Relaxed surfaces of Rh2TaGa (Fm-3m)

Miller indices refer to the conventional cell with roughly a = 6.2 Å. A slab's termination, or an adsorbate's site, needn't be the most stable one. Unless it was free, the lattice is the bulk crystal's, which may come from another functional.

A (110) slab (5 Ga, 10 Rh and 5 Ta atoms), relaxed in r2SCAN with the first 4 atoms held:
20
Lattice="4.3828 0 0 0 6.1982 0 0 0 23.6656" pbc="T T F"
Ta 0 0 11.833
Rh 2.191 1.55 11.833
Ga 0 3.099 11.833
Rh 2.191 4.649 11.833
Ga 0 3.099 7.316
Ta 0 0 7.519
Rh 2.191 1.531 7.623
Rh 2.191 4.667 7.623
Ta 2.191 3.099 9.607
Ga 2.191 0 9.664
Rh 0 1.537 9.674
Rh 0 4.661 9.674
Ga 2.191 0 14.001
Rh 0 1.537 13.991
Rh 0 4.661 13.991
Ta 2.191 3.099 14.058
Rh 2.191 1.531 16.042
Rh 2.191 4.667 16.042
Ta 0 0 16.147
Ga 0 3.099 16.35

A (111) slab (6 Ga, 12 Rh and 6 Ta atoms), relaxed in r2SCAN with the first 10 atoms held:
24
Lattice="4.3828 0 0 0 7.5912 0 0 0 25.6356" pbc="T T F"
Ga 2.191 1.265 11.029
Ga 0 5.061 11.029
Rh 0 0 11.923
Rh 2.191 3.796 11.923
Ta 0 2.53 12.818
Ta 2.191 6.326 12.818
Rh 2.191 1.265 13.712
Rh 0 5.061 13.712
Ga 0 0 14.607
Ga 2.191 3.796 14.607
Ga 0 2.56 7.67
Rh 2.191 1.404 8.607
Rh 0 5.062 8.587
Ta 0 0.029 9.132
Ta 2.191 3.878 9.131
Rh 2.191 6.394 10.131
Rh 0 2.522 10.289
Rh 0 2.538 15.346
Rh 2.191 6.258 15.505
Ta 2.191 1.183 16.505
Ta 0 5.032 16.503
Rh 2.191 3.657 17.029
Rh 0 7.59 17.048
Ga 0 2.501 17.966

A (331) slab (16 Ga, 32 Rh and 16 Ta atoms), relaxed in r2SCAN with the first 22 atoms held:
64
Lattice="8.7656 0 0 2.1914 9.5521 0 0 0 26.2757" pbc="T T F"
Rh 2.191 5.53 11.36
Rh 6.574 5.53 11.36
Ga 4.383 4.022 11.716
Ga 8.766 4.022 11.716
Rh 2.191 2.514 12.071
Rh 6.574 2.514 12.071
Ta 4.383 1.005 12.427
Ta 8.766 1.005 12.427
Rh 4.383 9.049 12.782
Rh 8.766 9.049 12.782
Ga 2.191 7.541 13.138
Ga 6.574 7.541 13.138
Rh 4.383 6.033 13.493
Rh 8.766 6.033 13.493
Ta 2.191 4.525 13.849
Ta 6.574 4.525 13.849
Rh 4.383 3.016 14.204
Rh 8.766 3.016 14.204
Ga 2.191 1.508 14.56
Ga 6.574 1.508 14.56
Rh 0 0 14.915
Rh 4.383 0 14.915
Ga 4.377 2.745 7.588
Rh 2.229 1.308 8.073
Rh 6.529 1.316 8.07
Ta 2.188 9.499 8.258
Ta 6.571 9.476 8.26
Ga 2.185 6.443 8.729
Ga 6.575 6.458 8.724
Rh 4.356 7.938 8.691
Rh 8.786 7.965 8.688
Ta 2.167 3.496 9.44
Ta 6.594 3.499 9.433
Rh 4.381 4.899 9.36
Rh 8.762 5.001 9.381
Rh 8.764 1.978 9.885
Rh 4.382 1.973 10.08
Ga 2.175 0.462 10.353
Ga 6.589 0.469 10.352
Rh 2.188 8.532 10.708
Rh 6.574 8.552 10.696
Ta 4.384 6.997 10.967
Ta 8.762 7.001 10.971
Ta 4.381 8.086 15.308
Ta 8.769 8.081 15.305
Rh 2.192 6.53 15.58
Rh 6.577 6.55 15.568
Ga 4.399 5.068 15.923
Ga 8.751 5.061 15.924
Rh 2.192 3.557 16.196
Rh 6.576 3.552 16.391
Ta 4.408 2.034 16.836
Ta 8.746 2.031 16.843
Rh 6.578 0.529 16.895
Rh 2.193 0.631 16.916
Ga 6.581 8.639 17.546
Rh 4.41 7.145 17.585
Rh 8.745 7.117 17.587
Ga 2.19 8.624 17.552
Ta 2.195 5.606 18.016
Ta 6.578 5.583 18.018
Rh 4.345 4.222 18.202
Rh 8.811 4.214 18.206
Ga 2.197 2.785 18.688

A (211) slab (9 Ga, 18 Rh and 9 Ta atoms), relaxed in r2SCAN with the first 12 atoms held:
36
Lattice="4.3828 0 0 0 10.7356 0 0 0 25.0216" pbc="T T F"
Rh 0 0.895 11.246
Ta 0 3.579 11.246
Rh 0 6.262 11.246
Ga 0 8.946 11.246
Ta 2.191 0 12.511
Rh 2.191 2.684 12.511
Ga 2.191 5.368 12.511
Rh 2.191 8.052 12.511
Ga 0 1.789 13.776
Rh 0 4.473 13.776
Ta 0 7.157 13.776
Rh 0 9.841 13.776
Rh 2.191 7.049 7.469
Ga 2.191 9.705 7.503
Rh 2.191 1.558 7.617
Ta 2.191 4.339 7.691
Ga 0 6.059 8.133
Ta 0 0.545 8.557
Rh 0 3.357 8.587
Rh 0 8.681 8.703
Ta 2.191 7.318 9.821
Ga 2.191 1.936 10.01
Rh 2.191 4.569 10.113
Rh 2.191 9.99 10.106
Rh 2.191 0.745 14.915
Rh 2.191 6.166 14.909
Ga 2.191 8.799 15.012
Ta 2.191 3.417 15.2
Rh 0 2.054 16.319
Rh 0 7.379 16.435
Ta 0 10.191 16.465
Ga 0 4.677 16.889
Ta 2.191 6.397 17.33
Rh 2.191 9.178 17.405
Ga 2.191 1.03 17.518
Rh 2.191 3.686 17.553
